Relaxed point defects in Sr2CdO3 (Immm)

Each is one defect in a periodic cell, named by the atoms that it adds and removes. Nearby atoms may have rearranged, and its site needn't be the most stable one. Unless it was free, the lattice is the bulk crystal's, which may come from another functional.

One O vacancy (Cd9O26Sr18, charge +2), relaxed in r2SCAN:
53
Lattice="0 0 10.5131 10.6078 0 0 5.3039 7.5883 5.2565" pbc="T T T"
O 5.289 0.003 1.688
O 8.872 0.004 1.685
Sr 3.546 5.057 3.548
Sr 7.075 5.079 3.538
Sr 10.6 5.063 3.549
Sr 10.529 0.002 3.597
O 3.517 2.508 3.593
O 10.619 2.516 3.595
O 7.071 2.543 3.679
O 1.771 0.002 5.199
O 8.848 0 5.24
Cd 5.299 2.45 5.261
Cd 8.851 2.437 5.261
Cd 1.771 2.515 5.254
O 12.377 5.124 5.255
O 5.332 5.278 5.296
O 8.812 5.304 5.301
O 3.565 2.537 6.873
O 7.08 2.536 6.895
O 10.59 2.535 6.872
Sr 3.521 0.002 6.994
Sr 7.074 4.917 6.988
Sr 10.617 5.057 6.99
Sr 14.137 5.059 6.991
Sr 1.769 2.506 8.798
Sr 5.298 2.526 8.804
Sr 8.849 2.524 8.804
Sr 12.379 7.586 8.753
O 12.372 5.037 8.934
O 5.315 5.072 8.853
O 8.821 5.069 8.851
Sr 8.927 7.585 8.852
Cd 3.711 0 10.386
Cd 7.073 0.001 10.505
O 7.073 2.462 10.511
Cd 7.072 5.076 10.51
Cd 10.6 5.138 10.519
Cd 14.153 5.14 10.518
O 10.605 7.586 10.498
O 3.508 2.294 10.557
O 10.635 2.301 10.556
O 5.288 5.056 12.13
O 8.868 5.058 12.129
Sr 5.312 2.53 12.247
Sr 8.831 2.533 12.246
Sr 12.374 2.671 12.246
O 12.382 5.054 12.154
Sr 12.377 7.586 12.246
Sr 5.321 7.587 12.252
O 10.643 7.587 14.047
O 7.067 7.584 14.117
O 14.109 7.581 14.05
Cd 15.743 7.585 15.641

One O vacancy (Cd9O26Sr18, charge +1, atomic moments summing to 0.4 μB), relaxed in r2SCAN:
53
Lattice="0 0 10.5131 10.6078 0 0 5.3039 7.5883 5.2565" pbc="T T T"
Cd 7.073 0.001 0.004
O 5.298 0.003 1.663
O 8.854 0.005 1.663
Sr 3.542 5.053 3.533
Sr 7.075 5.062 3.521
Sr 10.605 5.057 3.535
Sr 10.539 0.006 3.597
O 3.522 2.508 3.588
O 7.075 2.529 3.638
O 10.617 2.517 3.589
O 1.77 0.004 5.222
O 5.311 -0.001 5.26
Cd 1.771 2.533 5.252
Cd 5.301 2.524 5.259
Cd 8.845 2.514 5.259
O 5.315 5.097 5.266
O 8.831 5.121 5.268
O 12.378 5.074 5.252
O 3.549 2.534 6.89
O 7.077 2.532 6.912
O 10.598 2.532 6.886
Sr 3.532 0.002 6.99
Sr 7.076 4.964 6.976
Sr 10.615 5.057 6.985
Sr 14.141 5.059 6.986
Sr 1.77 2.521 8.781
Sr 5.302 2.53 8.79
Sr 8.845 2.529 8.791
O 5.313 5.075 8.847
O 8.826 5.068 8.845
Sr 12.378 7.585 8.783
O 12.373 5.049 8.89
Sr 8.914 7.584 8.853
O 3.526 2.469 10.526
O 7.073 2.511 10.509
O 10.619 2.48 10.526
Cd 3.543 5.069 10.513
Cd 7.072 5.058 10.505
Cd 10.605 5.064 10.514
O 14.14 7.585 10.516
O 5.301 5.061 12.146
O 8.855 5.064 12.144
Sr 5.309 2.532 12.243
Sr 8.834 2.536 12.242
Sr 12.373 2.621 12.239
O 12.384 5.056 12.165
Sr 5.311 7.587 12.246
Sr 12.377 7.586 12.251
O 7.072 7.583 14.109
O 10.615 7.586 14.104
O 14.14 7.582 14.107
Cd 8.919 7.587 15.707
Cd 15.837 7.586 15.709

One Sr vacancy (Cd9O27Sr17, charge -2), relaxed in r2SCAN:
53
Lattice="0 0 10.5131 10.6078 0 0 5.3039 7.5883 5.2565" pbc="T T T"
O 1.865 0.004 1.46
O 8.751 0.008 1.46
O 5.306 0.008 1.674
Sr 8.896 2.45 1.785
Sr 12.319 2.45 1.783
Sr 7.075 5.062 3.519
Sr 10.609 5.052 3.539
Sr 14.142 5.063 3.519
O 3.534 2.521 3.589
O 7.066 2.519 3.59
O 10.603 2.636 3.654
O 5.304 0.001 5.214
Cd 1.732 2.466 5.224
Cd 8.868 2.481 5.228
O 5.304 5.035 5.247
O 1.89 0.004 5.315
Cd 5.302 2.529 5.26
O 8.824 5.044 5.27
O 12.393 5.056 5.27
Sr 10.608 0.007 6.78
O 10.609 2.542 6.919
O 3.555 2.557 6.916
O 7.061 2.556 6.913
Sr 3.555 0.006 6.994
Sr 7.05 0.005 6.995
Sr 10.608 5.074 6.986
Sr 7.013 5.152 7.041
Sr 14.199 5.152 7.039
Sr 1.769 2.506 8.774
Sr 5.306 2.518 8.797
Sr 8.838 2.508 8.776
O 8.838 5.047 8.848
O 12.371 5.045 8.846
Sr 8.755 7.579 8.757
Sr 12.464 7.578 8.759
O 5.304 4.931 8.904
Cd 3.548 0 10.496
O 3.518 2.536 10.525
O 7.089 2.528 10.526
O 10.608 2.549 10.505
Cd 7.038 5.115 10.481
Cd 10.608 5.055 10.515
Cd 14.178 5.117 10.48
O 14.019 7.577 10.576
Sr 5.303 2.528 12.24
O 8.859 5.048 12.17
O 12.362 5.047 12.173
O 5.311 5.062 12.173
O 7.05 7.577 14.044
O 14.164 7.579 14.042
O 10.601 7.578 14.164
Cd 5.305 7.587 15.752
Cd 12.364 7.587 15.753

One Cd vacancy (Cd8O27Sr18, charge -2), loosely relaxed in r2SCAN:
53
Lattice="0 0 10.5131 10.6078 0 0 5.3039 7.5883 5.2565" pbc="T T T"
O 5.307 0.016 1.64
O 1.939 0.012 1.764
O 8.681 0.011 1.762
Sr 10.612 5.05 3.512
O 3.504 2.517 3.576
O 7.104 2.517 3.575
O 10.609 2.514 3.592
Sr 3.562 5.097 3.556
Sr 7.053 5.097 3.553
O 1.737 0.002 5.253
O 5.308 0.005 5.255
O 8.876 0.001 5.256
Cd 1.776 2.526 5.256
Cd 5.304 2.529 5.258
Cd 8.835 2.53 5.253
O 5.307 4.769 5.254
O 8.854 5.01 5.255
O 12.368 5.013 5.255
Cd 8.786 7.587 5.255
Cd 12.438 7.586 5.255
O 3.51 2.536 6.936
O 7.11 2.536 6.935
O 10.614 2.541 6.919
Sr 3.547 0.008 6.969
Sr 7.065 0.009 6.971
Sr 7.051 5.114 6.955
Sr 10.611 5.075 6.997
Sr 14.169 5.115 6.955
Sr 10.611 0.014 7.061
Sr 5.304 7.578 8.705
Sr 1.75 2.478 8.812
Sr 5.309 2.519 8.77
Sr 8.865 2.477 8.813
O 5.305 5.053 8.847
O 8.809 5.056 8.831
O 12.406 5.057 8.83
Sr 8.855 7.583 8.798
Sr 12.372 7.584 8.794
O 3.551 2.591 10.511
O 7.064 2.583 10.511
O 10.61 2.823 10.512
Cd 7.082 5.062 10.513
Cd 10.614 5.064 10.51
Cd 14.14 5.063 10.511
Sr 1.749 2.495 12.21
Sr 8.862 2.494 12.212
O 5.31 5.08 12.175
O 8.815 5.075 12.192
O 12.411 5.076 12.192
Sr 5.308 2.543 12.255
O 7.239 7.581 14.003
O 13.981 7.58 14.003
O 10.607 7.578 14.126

One interstitial O atom (Cd9O28Sr18, charge -2), loosely relaxed in r2SCAN:
55
Lattice="0 0 10.5131 10.6078 0 0 5.3039 7.5883 5.2565" pbc="T T T"
O 1.77 0.016 1.655
O 5.253 0.045 1.711
O 8.89 0.043 1.712
Sr 8.862 2.549 1.778
Sr 5.273 2.551 1.775
O 3.516 2.511 3.543
Sr 10.622 5.092 3.539
Sr 14.127 5.091 3.537
O 7.066 2.523 3.649
O 10.617 2.511 3.551
Cd 1.772 2.35 5.06
O 12.374 5.569 5.087
O 1.766 0.014 5.227
O 5.328 5.126 5.223
O 8.814 5.121 5.226
Cd 5.39 2.511 5.266
Cd 8.763 2.512 5.267
Cd 8.86 7.578 5.255
Cd 15.891 7.582 5.252
O 12.378 3.52 6.721
Sr 3.502 4.971 6.936
Sr 10.644 4.97 6.94
Sr 3.556 0.061 6.984
Sr 7.069 0.052 7.021
Sr 10.581 0.062 6.986
O 4.063 2.379 6.95
O 10.087 2.383 6.96
O 7.075 2.563 6.951
Sr 7.07 5.049 6.985
Sr 12.375 7.524 8.744
O 5.224 0.021 8.832
O 8.908 0.021 8.832
Sr 12.371 2.527 8.761
Sr 5.279 7.54 8.757
Sr 8.865 7.538 8.757
Sr 5.354 2.538 8.862
Sr 8.786 2.538 8.864
O 5.346 5.057 8.895
O 8.782 5.056 8.898
O 12.366 5.094 9.028
Cd 7.072 0.112 10.541
O 3.544 2.547 10.533
O 10.593 2.539 10.538
Cd 7.067 5.114 10.53
Cd 10.612 5.093 10.534
Cd 14.128 5.089 10.532
O 10.633 7.497 10.492
O 14.116 7.496 10.491
O 7.069 2.425 10.643
Sr 12.373 2.552 12.206
O 5.326 5.074 12.155
O 8.823 5.071 12.155
O 12.375 5.078 12.219
Sr 7.072 5.101 14.018
O 7.068 7.587 14.092

One interstitial O atom (Cd9O28Sr18, charge -1, atomic moments summing to 0.9 μB), relaxed in r2SCAN:
55
Lattice="0 0 10.5131 10.6078 0 0 5.3039 7.5883 5.2565" pbc="T T T"
Cd 7.075 0.021 0.03
O 1.775 0.019 1.644
Sr 5.309 2.548 1.774
Sr 8.834 2.547 1.777
O 3.552 2.535 3.523
O 10.595 2.532 3.535
O 7.065 2.551 3.645
Cd 1.793 2.348 4.84
O 1.771 0.006 5.186
Cd 8.743 2.539 5.241
O 5.303 5.123 5.246
O 8.835 5.118 5.242
O 12.378 5.366 5.152
Cd 5.404 2.536 5.262
Cd 8.882 7.55 5.273
Cd 15.871 7.547 5.274
O 12.283 2.972 6.783
O 4.013 2.526 6.943
O 7.082 2.545 6.944
Sr 3.444 4.904 6.944
O 10.591 7.585 6.943
O 14.165 7.584 6.943
Sr 7.076 0.045 7.001
Sr 3.524 0.143 6.976
Sr 10.626 0.152 6.974
O 10.096 2.537 6.958
Sr 10.676 4.924 6.951
Sr 7.069 5.038 6.985
Sr 5.271 7.536 8.732
Sr 8.879 7.536 8.733
O 5.245 0.029 8.829
O 8.896 0.035 8.828
Sr 12.379 7.547 8.762
O 1.766 0.032 8.873
Sr 5.363 2.549 8.877
Sr 8.772 2.556 8.899
O 5.321 5.066 8.882
O 8.807 5.07 8.888
Sr 1.771 2.52 9
O 12.373 5.082 8.956
Cd 10.594 5.119 10.537
Cd 14.159 5.117 10.533
Cd 7.069 5.171 10.534
O 10.617 7.551 10.497
O 14.141 7.562 10.496
O 7.068 2.405 10.632
O 3.586 2.577 10.577
O 10.561 2.572 10.579
Sr 12.376 2.548 12.216
O 5.336 5.119 12.159
O 8.815 5.11 12.162
O 12.38 5.078 12.192
Sr 7.071 5.142 14.028
Sr 10.602 5.123 14.023
Sr 14.157 5.129 14.018

One interstitial Sr atom (Cd9O27Sr19, charge +2), loosely relaxed in r2SCAN:
55
Lattice="0 0 10.5131 10.6078 0 0 5.3039 7.5883 5.2565" pbc="T T T"
O 3.544 2.51 3.038
Sr 3.542 0.011 3.422
O 7.186 2.547 3.403
O 10.501 2.548 3.385
Sr 0.017 0.01 3.503
Sr 7.07 0.01 3.506
O 8.847 0.273 5.253
O 1.841 0.516 5.252
O 5.232 0.503 5.252
Cd 6.136 2.539 5.251
Cd 11.484 2.539 5.254
Sr 3.505 2.628 5.253
Cd 8.821 2.56 5.254
O 5.213 4.593 5.256
O 12.45 4.587 5.256
O 8.84 4.843 5.252
O 7.045 7.571 6.84
O 10.652 7.568 6.846
O 14.153 7.568 6.873
Sr 7.066 0.027 7.002
Sr 10.618 0.028 7.006
Sr 7.067 5.1 7.001
Sr 10.604 5.102 7.004
Sr 3.538 0.025 7.081
O 7.188 2.565 7.101
O 10.504 2.567 7.125
Sr 14.14 5.117 7.117
O 3.543 2.513 7.468
Sr 8.838 2.548 8.82
Sr 5.364 2.545 8.85
Sr 12.328 2.549 8.854
O 5.334 5.125 8.917
O 8.833 5.118 8.892
O 12.338 5.127 8.916
Cd 7.091 0.147 10.509
Cd 3.537 0.159 10.508
Cd 10.59 0.155 10.509
O 7.128 2.544 10.509
O 3.542 2.568 10.512
O 10.556 2.552 10.509
Cd 3.542 4.951 10.512
Cd 7.101 4.956 10.511
Cd 10.583 4.958 10.511
O 5.343 5.142 12.103
O 8.844 5.135 12.127
O 12.35 5.144 12.102
Sr 5.367 2.557 12.169
Sr 8.841 2.557 12.199
Sr 12.325 2.562 12.168
Sr 14.144 5.103 13.908
Sr 7.07 5.081 14.015
Sr 10.611 5.081 14.013
O 14.141 7.553 14.146
O 7.034 7.553 14.178
O 10.641 7.55 14.176

One interstitial Sr atom (Cd9O27Sr19, charge +3, atomic moments summing to 0.9 μB), relaxed in r2SCAN:
55
Lattice="0 0 10.5131 10.6078 0 0 5.3039 7.5883 5.2565" pbc="T T T"
O 3.55 2.552 3.083
O 7.17 2.55 3.384
O 10.511 2.55 3.376
Sr 7.07 0.021 3.512
Sr 10.619 0.021 3.509
Cd 6.163 2.553 5.25
O 8.846 0.282 5.253
O 1.865 0.536 5.251
O 5.205 0.534 5.256
Sr 3.514 2.558 5.254
Cd 8.823 2.557 5.252
Cd 11.473 2.551 5.256
O 5.2 4.575 5.256
O 12.47 4.566 5.251
O 8.84 4.832 5.253
O 7.053 7.572 6.848
O 10.644 7.569 6.85
O 14.151 7.574 6.865
Sr 7.069 0.024 6.995
Sr 10.614 0.025 7
Sr 7.062 5.088 6.993
Sr 10.613 5.087 6.997
O 7.177 2.559 7.114
O 10.519 2.559 7.139
Sr 14.139 5.141 7.093
O 3.533 2.553 7.424
Sr 8.847 7.556 8.674
Sr 5.383 2.553 8.848
Sr 8.839 2.553 8.82
Sr 12.303 2.555 8.861
O 5.328 5.124 8.913
O 8.833 5.121 8.898
O 12.344 5.128 8.916
Cd 3.537 0.127 10.508
Cd 7.089 0.144 10.511
Cd 10.591 0.147 10.512
O 7.11 2.55 10.507
O 3.542 2.553 10.51
O 10.57 2.555 10.513
Cd 3.541 4.976 10.512
Cd 7.092 4.964 10.508
Cd 10.591 4.961 10.509
O 5.339 5.13 12.103
O 8.844 5.126 12.118
O 12.355 5.131 12.103
Sr 5.384 2.552 12.164
Sr 8.841 2.553 12.199
Sr 12.305 2.555 12.167
Sr 8.84 7.555 12.345
Sr 14.145 5.143 13.929
Sr 7.066 5.082 14.022
Sr 10.615 5.084 14.02
O 7.039 7.564 14.175
O 10.634 7.565 14.171
O 14.138 7.57 14.158

One interstitial Cd atom (Cd10O27Sr18, charge +2), loosely relaxed in r2SCAN:
55
Lattice="0 0 10.5131 10.6078 0 0 5.3039 7.5883 5.2565" pbc="T T T"
O 1.749 0.011 1.599
O 5.337 0.008 1.598
O 8.846 0.018 1.588
O 3.539 2.537 3.249
O 7.176 2.542 3.44
O 10.504 2.542 3.435
Sr 3.542 0.019 3.482
Sr 7.09 0.002 3.489
Sr 10.597 0 3.487
O 8.843 0.21 5.253
O 1.761 0.282 5.251
O 5.316 0.283 5.251
Cd 6.023 2.438 5.252
Cd 11.636 2.437 5.255
Cd 8.833 2.557 5.253
Cd 3.524 2.846 5.252
O 5.219 4.63 5.256
O 12.454 4.627 5.254
O 8.841 4.89 5.254
Sr 3.538 0.04 7.02
Sr 7.085 0.019 7.016
Sr 10.594 0.019 7.019
Sr 7.064 5.107 6.987
Sr 10.61 5.106 6.992
O 7.178 2.562 7.063
O 10.507 2.562 7.074
Sr 14.14 5.168 7.096
O 3.537 2.558 7.258
Sr 5.338 2.561 8.819
Sr 8.839 2.574 8.822
Sr 12.343 2.56 8.821
O 5.318 5.109 8.898
O 8.835 5.122 8.879
O 12.356 5.11 8.898
Cd 3.536 0.108 10.51
Cd 7.072 0.191 10.508
Cd 10.604 0.188 10.509
O 3.537 2.565 10.511
O 7.084 2.571 10.511
O 10.596 2.574 10.512
Cd 3.539 4.997 10.51
Cd 7.086 5.035 10.51
Cd 10.598 5.03 10.511
O 5.325 5.128 12.123
O 8.844 5.143 12.138
O 12.366 5.128 12.123
Sr 5.338 2.575 12.2
Sr 8.84 2.59 12.199
Sr 12.344 2.576 12.203
Sr 14.145 5.148 13.928
Sr 7.068 5.087 14.031
Sr 10.612 5.088 14.029
O 7.044 7.577 14.164
O 10.627 7.577 14.162
O 14.137 7.586 14.173

O in place of one Sr atom (Cd9O28Sr17, charge +2, atomic moments summing to 1.8 μB), loosely relaxed in r2SCAN:
54
Lattice="0 0 10.5131 10.6078 0 0 5.3039 7.5883 5.2565" pbc="T T T"
Sr 1.818 2.411 1.73
Sr 8.847 2.412 1.749
Sr 5.326 2.509 1.745
Sr 3.515 0.006 3.415
Sr 10.601 5.012 3.539
Sr 7.062 5.062 3.525
O 7.097 2.531 3.621
O 3.607 2.56 3.638
O 11.11 0.815 3.837
O 10.771 2.218 3.768
O 1.495 0.59 4.874
Cd 5.317 2.465 5.247
O 8.84 4.883 5.261
O 12.379 5.044 5.259
O 5.295 5.21 5.266
O 8.672 0.13 5.36
Cd 8.711 2.489 5.388
Cd 12.558 2.813 5.42
O 7.272 7.546 6.638
O 14.086 7.575 6.712
Sr 10.537 0.022 6.814
O 3.578 2.501 6.939
O 6.979 2.533 6.919
O 10.604 2.563 6.93
O 10.637 7.576 6.889
Sr 10.598 5.064 7.023
Sr 7.01 5.118 7.077
Sr 3.619 5.162 7.108
Sr 1.763 2.519 8.79
Sr 5.29 2.468 8.792
Sr 8.838 2.495 8.765
Sr 12.466 7.585 8.769
O 5.302 4.904 8.944
O 8.803 5.076 8.933
O 12.367 5.052 8.919
O 10.608 2.375 10.547
O 3.54 2.467 10.528
O 7.096 2.464 10.531
Cd 7.031 4.812 10.485
Cd 3.576 5.04 10.495
Cd 10.605 5.083 10.518
O 10.546 7.569 10.466
O 5.34 5.073 12.116
O 8.85 5.019 12.153
O 12.332 4.97 12.173
Sr 8.797 7.549 12.21
Sr 12.296 7.533 12.271
Sr 14.159 5.096 14.006
O 7.027 7.58 13.98
O 14.104 7.586 14.028
O 10.482 7.475 14.088
Cd 5.296 7.577 15.726
Cd 8.889 7.587 15.689
Cd 12.371 7.572 15.745

O in place of one Sr atom (Cd9O28Sr17, charge -2), loosely relaxed in r2SCAN:
54
Lattice="0 0 10.5131 10.6078 0 0 5.3039 7.5883 5.2565" pbc="T T T"
O 2.036 0.01 1.481
O 5.361 0.012 1.712
O 9.853 0.004 1.763
Sr 1.712 2.405 1.822
Sr 8.943 2.395 1.838
Sr 5.344 2.519 1.767
Sr 3.56 5.042 3.547
Sr 7.119 5.02 3.54
O 3.55 2.517 3.626
O 7.096 2.523 3.634
Sr 10.628 5.035 3.562
O 10.641 2.655 3.716
O 5.276 0.02 5.333
Cd 1.762 2.482 5.261
Cd 8.891 2.485 5.276
Cd 5.315 2.573 5.317
O 5.338 4.98 5.253
O 8.855 5.04 5.306
O 12.422 5.122 5.291
Cd 8.951 7.587 5.283
O 8.717 0.052 5.395
Sr 0.017 0.013 6.781
O 3.561 2.59 6.949
O 13.652 7.582 6.942
Sr 3.552 0.009 7.031
O 7.075 2.573 6.969
O 10.653 2.554 6.961
Sr 10.648 5.092 7.021
Sr 7.069 0.015 7.07
Sr 3.644 5.199 7.091
Sr 7.017 5.204 7.074
Sr 1.818 2.548 8.794
Sr 5.326 2.533 8.82
Sr 8.857 2.533 8.798
Sr 8.78 7.582 8.808
O 8.863 5.053 8.883
O 12.4 5.055 8.905
O 5.332 4.921 8.974
Sr 12.358 7.585 8.957
Cd 0.191 0.023 10.303
Cd 6.993 0.004 10.432
O 7.119 2.459 10.55
O 10.642 2.583 10.505
Cd 3.582 5.074 10.538
Cd 7.065 5.132 10.512
O 3.548 2.559 10.565
Cd 10.618 5.011 10.57
O 7.205 7.574 10.596
O 8.874 5.018 12.201
O 5.336 5.065 12.208
O 12.385 5.054 12.21
O 7.071 7.578 14.016
O 14.178 7.579 14.123
O 10.576 7.577 14.167

O in place of one Sr atom (Cd9O28Sr17, charge -4), loosely relaxed in r2SCAN:
54
Lattice="0 0 10.5131 10.6078 0 0 5.3039 7.5883 5.2565" pbc="T T T"
O 7.999 0.019 1.633
O 5.288 0.021 1.777
O 10.585 0.041 1.769
Sr 1.598 2.054 1.847
Sr 9.015 2.087 1.848
Sr 5.319 2.468 1.757
Sr 3.513 4.987 3.518
Sr 7.107 4.985 3.518
Sr 10.619 4.955 3.504
O 7.056 2.519 3.649
Sr 7.01 0.004 3.692
O 3.526 2.507 3.651
O 10.634 2.607 3.761
O 5.308 4.959 5.218
Cd 8.853 2.541 5.291
Cd 5.302 2.619 5.343
Cd 12.384 2.592 5.302
O 8.849 4.973 5.259
O 12.387 5.022 5.263
O 5.3 0.019 5.423
O 8.713 0.069 5.364
Sr 10.612 0.015 6.745
O 3.543 2.562 6.948
O 7.867 7.541 6.864
O 7.059 2.587 6.969
O 10.636 2.559 6.975
Sr 10.615 5.155 7.014
Sr 3.525 0.004 7.058
Sr 7.086 0.022 7.061
Sr 6.933 5.452 7.096
Sr 14.318 5.55 7.107
Sr 5.302 2.617 8.764
Sr 8.83 2.586 8.785
Sr 12.405 2.594 8.786
O 8.863 5.052 8.893
O 12.39 5.071 8.913
Sr 8.883 7.575 8.937
O 5.288 4.967 9.001
Cd 3.732 0.028 10.447
Cd 6.898 0.008 10.419
O 3.539 2.554 10.519
O 7.075 2.592 10.507
O 10.619 2.654 10.479
Cd 7.071 5.065 10.54
Cd 3.54 5.046 10.551
Cd 10.611 4.967 10.61
O 7.202 7.474 10.623
O 8.869 5.038 12.227
O 5.292 5.053 12.229
O 12.382 5.071 12.205
O 7.037 7.582 14.019
O 14.179 7.579 14.032
O 10.607 7.579 14.126
Cd 5.327 7.573 15.465

O in place of one Sr atom (Cd9O28Sr17, charge +3, atomic moments summing to 2.7 μB), loosely relaxed in r2SCAN:
54
Lattice="0 0 10.5131 10.6078 0 0 5.3039 7.5883 5.2565" pbc="T T T"
Sr 1.818 2.405 1.719
Sr 8.851 2.419 1.733
Sr 5.336 2.503 1.752
Sr 10.61 5.009 3.528
Sr 7.064 5.074 3.532
O 3.614 2.549 3.647
O 10.764 2.219 3.749
O 7.107 2.531 3.657
O 11.046 0.826 3.833
O 1.441 0.589 4.82
Cd 5.306 2.393 5.269
O 8.836 4.761 5.273
O 12.374 5.034 5.26
O 5.302 5.323 5.267
O 8.692 0.364 5.358
Cd 8.697 2.547 5.385
Cd 1.989 2.813 5.388
O 7.298 7.549 6.657
O 14.066 7.576 6.737
O 3.564 2.494 6.94
O 6.96 2.547 6.922
O 10.591 2.545 6.866
O 10.621 7.576 6.89
Sr 10.598 5.076 7.023
Sr 6.994 5.135 7.098
Sr 3.625 5.16 7.107
Sr 8.828 7.581 8.68
Sr 5.293 2.471 8.788
Sr 8.82 2.49 8.768
Sr 12.359 2.515 8.786
Sr 12.487 7.569 8.77
O 12.366 5.047 8.918
O 8.813 5.068 8.937
O 5.296 4.915 8.963
Cd 3.599 0.063 10.436
O 10.606 2.259 10.534
O 3.538 2.49 10.523
O 7.092 2.462 10.53
Cd 7.036 4.808 10.493
Cd 3.563 4.884 10.506
Cd 10.605 5.142 10.513
O 10.565 7.573 10.466
O 5.338 5.063 12.126
Sr 15.838 7.567 12.084
O 8.857 5.018 12.158
O 12.352 4.98 12.151
Sr 8.819 7.541 12.221
Sr 12.306 7.538 12.275
Sr 14.166 5.096 14.017
O 7.053 7.584 13.981
O 14.104 7.583 14.003
O 10.491 7.47 14.1
Cd 12.375 7.567 15.732
Cd 15.898 7.579 15.746

O in place of one Sr atom (Cd9O28Sr17, charge +1, atomic moments summing to 0.9 μB), loosely relaxed in r2SCAN:
54
Lattice="0 0 10.5131 10.6078 0 0 5.3039 7.5883 5.2565" pbc="T T T"
Sr 1.798 2.409 1.726
Sr 8.854 2.401 1.745
Sr 5.321 2.504 1.757
Sr 3.515 0.007 3.43
Sr 10.599 5.008 3.526
Sr 7.055 5.061 3.536
O 7.085 2.525 3.596
O 3.568 2.551 3.605
O 11.114 0.834 3.817
O 10.759 2.241 3.773
O 1.482 0.592 4.875
Cd 5.315 2.528 5.243
Cd 12.378 7.569 5.248
O 8.85 4.817 5.261
O 12.365 5.044 5.257
O 5.298 5.057 5.269
O 8.684 0.21 5.361
Cd 8.708 2.503 5.383
Cd 12.566 2.809 5.422
O 7.257 7.538 6.62
O 14.061 7.581 6.734
Sr 10.545 0.022 6.83
O 10.628 2.561 6.95
O 10.596 7.573 6.881
O 3.57 2.503 6.952
O 7.011 2.523 6.953
Sr 10.601 5.061 7.032
Sr 7.004 5.108 7.06
Sr 3.635 5.181 7.097
Sr 5.296 2.47 8.781
Sr 8.854 2.497 8.781
Sr 12.363 2.513 8.797
Sr 12.462 7.581 8.773
O 5.314 4.906 8.948
O 8.791 5.08 8.914
O 12.403 5.054 8.905
Cd 3.574 0.029 10.417
O 3.546 2.481 10.529
O 7.087 2.468 10.529
O 10.609 2.506 10.548
Cd 7.042 4.814 10.489
Cd 3.572 4.982 10.496
Cd 10.607 5.026 10.521
O 10.548 7.577 10.461
O 5.329 5.074 12.112
O 8.826 5.031 12.164
O 12.356 4.986 12.187
Sr 8.814 7.552 12.193
Sr 12.293 7.536 12.256
Sr 3.561 5.084 14.026
O 7.048 7.573 13.966
O 14.12 7.582 14.03
O 10.489 7.472 14.086
Cd 15.891 7.567 15.74

O in place of one Sr atom (Cd9O28Sr17, charge -1, atomic moments summing to 0.9 μB), loosely relaxed in r2SCAN:
54
Lattice="0 0 10.5131 10.6078 0 0 5.3039 7.5883 5.2565" pbc="T T T"
O 1.976 0.008 1.448
O 5.353 0.01 1.731
O 8.411 0.002 1.732
O 9.84 0.006 1.805
Sr 1.729 2.434 1.814
Sr 5.33 2.523 1.759
Sr 8.936 2.468 1.834
Sr 7.122 5.037 3.541
Sr 3.562 5.052 3.537
O 3.552 2.524 3.649
O 7.08 2.529 3.638
Sr 10.632 5.047 3.568
Sr 7.028 0 3.714
O 10.643 2.655 3.712
O 1.896 0.001 5.332
Cd 1.751 2.412 5.252
Cd 8.885 2.476 5.272
Cd 5.321 2.571 5.314
O 5.333 5.054 5.259
O 8.858 5.063 5.302
O 12.434 5.241 5.298
Cd 8.951 7.582 5.286
O 8.716 0.037 5.38
Sr 0.007 0.006 6.792
O 10.655 2.549 6.94
O 3.567 2.587 6.933
Sr 3.559 0.009 7.031
O 7.07 2.564 6.953
Sr 10.643 5.081 7.016
Sr 7.075 0.006 7.07
Sr 3.632 5.131 7.095
Sr 7.031 5.17 7.069
Sr 1.816 2.546 8.794
Sr 5.327 2.527 8.83
Sr 8.863 2.524 8.798
Sr 8.77 7.586 8.791
O 8.85 5.051 8.896
O 12.393 5.056 8.898
O 5.338 4.923 8.969
Cd 6.985 0 10.439
O 10.637 2.549 10.516
Cd 3.577 5.087 10.532
Cd 7.054 5.19 10.504
O 7.126 2.34 10.561
O 3.547 2.547 10.559
Cd 10.619 5.029 10.566
O 10.576 7.57 10.581
O 8.866 5.016 12.19
O 12.388 5.049 12.206
O 5.353 5.06 12.193
O 7.076 7.586 14.007
O 10.58 7.582 14.164
O 14.217 7.581 14.154
Cd 5.535 7.587 15.57

O in place of one Sr atom (Cd9O28Sr17, charge -3, atomic moments summing to 0.9 μB), loosely relaxed in r2SCAN:
54
Lattice="0 0 10.5131 10.6078 0 0 5.3039 7.5883 5.2565" pbc="T T T"
O 8.253 0.011 1.614
O 5.303 0.011 1.726
O 10.587 0.013 1.8
Sr 1.654 2.244 1.843
Sr 8.961 2.256 1.844
Sr 5.309 2.491 1.76
Sr 3.522 5.008 3.525
Sr 7.104 5.004 3.524
Sr 10.615 5.006 3.543
Sr 7.062 0.001 3.649
O 3.526 2.518 3.643
O 7.061 2.527 3.626
O 10.628 2.642 3.742
O 5.31 4.972 5.229
Cd 8.856 2.52 5.279
Cd 5.311 2.6 5.333
Cd 12.377 2.589 5.29
O 8.833 5.012 5.284
O 12.4 5.036 5.284
O 5.303 0.031 5.376
O 8.707 0.084 5.369
Sr 0.006 0.01 6.735
O 3.542 2.572 6.947
O 7.64 7.579 6.863
O 7.053 2.588 6.97
O 10.635 2.553 6.966
Sr 10.613 5.119 7.016
Sr 3.54 0.003 7.054
Sr 7.075 0.015 7.054
Sr 6.964 5.326 7.095
Sr 14.264 5.354 7.097
Sr 5.303 2.572 8.795
Sr 8.825 2.573 8.784
Sr 12.404 2.574 8.789
O 8.862 5.05 8.879
O 12.385 5.063 8.904
Sr 8.846 7.583 8.9
O 5.286 4.934 8.988
Cd 3.672 0.013 10.491
Cd 6.947 0.009 10.478
O 3.525 2.545 10.542
O 7.087 2.571 10.535
O 10.613 2.624 10.49
Cd 3.547 5.045 10.542
Cd 7.063 5.08 10.53
Cd 10.608 4.98 10.59
O 7.214 7.462 10.628
O 8.882 5.023 12.227
O 12.375 5.045 12.204
O 5.291 5.053 12.222
O 7.046 7.585 14.039
O 14.172 7.583 14.048
O 10.609 7.582 14.167
Cd 5.317 7.578 15.45
